Relaxed surfaces of Tb2PMnO8 (I-4m2)

Miller indices refer to the conventional cell with roughly a = 7.0 Å, c = 6.1 Å. A slab's termination, or an adsorbate's site, needn't be the most stable one. Unless it was free, the lattice is the bulk crystal's, which may come from another functional.

A (100) slab (3 Mn, 24 O, 3 P and 6 Tb atoms, net moment 6 μB), relaxed in r2SCAN+rVV10:
36
Lattice="6.1228 0 0 0 7.0066 0 0 0 24.9471" pbc="T T F"
O 0.411 0 7.667
O 0.989 3.503 7.825
Mn 1.53 0 8.843
O 2.686 1.261 8.808
O 2.686 5.746 8.808
O 5.114 2.304 8.952
Tb 2.983 3.503 9.002
P 6.109 3.503 8.961
O 5.114 4.703 8.952
Tb 4.645 0 9.082
O 0.539 0 10.238
O 0.9 3.503 10.234
O 3.47 3.503 11.192
O 4.046 0 11.27
Tb 0.05 0 12.474
P 3.075 0 12.474
O 2.124 1.214 12.474
O 5.632 2.215 12.474
Tb 1.493 3.503 12.474
Mn 4.56 3.503 12.474
O 5.632 4.792 12.474
O 2.124 5.793 12.474
O 4.046 0 13.677
O 3.47 3.503 13.755
O 0.539 0 14.709
O 0.9 3.503 14.713
Tb 4.645 0 15.865
Tb 2.983 3.503 15.945
O 5.114 2.304 15.995
P 6.109 3.503 15.987
O 5.114 4.703 15.995
Mn 1.53 0 16.104
O 2.686 1.261 16.139
O 2.686 5.746 16.139
O 0.989 3.503 17.122
O 0.411 0 17.28

A (310) slab (5 Mn, 40 O, 5 P and 10 Tb atoms, net moment 10 μB), relaxed in r2SCAN+rVV10 with the first 24 atoms held:
60
Lattice="6.1228 0 0 -3.0614 11.0784 0 0 0 27.714" pbc="T T F"
O 2.612 4.538 11.758
O -2.1 10.695 12.121
Mn 1.531 3.324 12.162
Tb 4.592 3.324 12.162
O 0.961 7.03 12.203
O 2.612 2.109 12.567
O 5.161 1.149 12.887
O 3.511 7.35 13.163
P 0 0 13.27
Tb 3.061 0 13.27
O 0.449 3.728 13.377
O 2.1 9.93 13.653
O -0.449 8.969 13.973
O 4.023 4.048 14.337
O 0.961 0.383 14.419
Mn -1.531 7.755 14.378
Tb 1.531 7.755 14.378
O -0.449 6.54 14.783
O 2.1 5.58 15.103
O 3.511 0.703 15.379
Tb 0 4.431 15.486
P 3.061 4.431 15.486
O 3.511 8.16 15.593
O 2.1 3.283 15.869
O 4.201 1.93 7.758
O 2.042 3.222 8.413
O 0.5 9.523 8.717
P 3.124 2.213 8.811
Tb 0.056 2.156 8.905
O 2.229 0.978 9.21
O 5.836 0.033 9.406
Mn 1.589 9.934 9.841
O 1.017 6.24 9.933
O 4.033 2.655 10.024
Tb -1.41 9.984 10.053
O 2.74 8.72 10.194
O -0.965 7.759 10.631
O 0.439 2.884 10.958
P 0.026 6.618 11.016
Tb 3.017 6.661 11.059
O 0.587 10.336 11.164
O -0.984 5.488 11.393
O -0.418 2.353 16.29
Tb 1.542 1.09 16.499
O 0.868 8.499 16.499
O 4.025 4.832 16.623
Mn 4.548 1.151 16.667
O 2.641 11.05 17.111
O -1.048 10.044 17.332
O 0.455 5.097 17.616
P -0.043 8.918 17.702
Tb 2.933 8.873 17.663
O 3.468 1.553 17.81
O -1.046 7.785 18.103
O 2.567 6.827 18.527
Tb -1.556 5.651 18.653
O 0.95 9.285 18.782
Mn 1.497 5.517 18.935
O 2.695 4.443 19.338
O 0.287 5.783 20.039
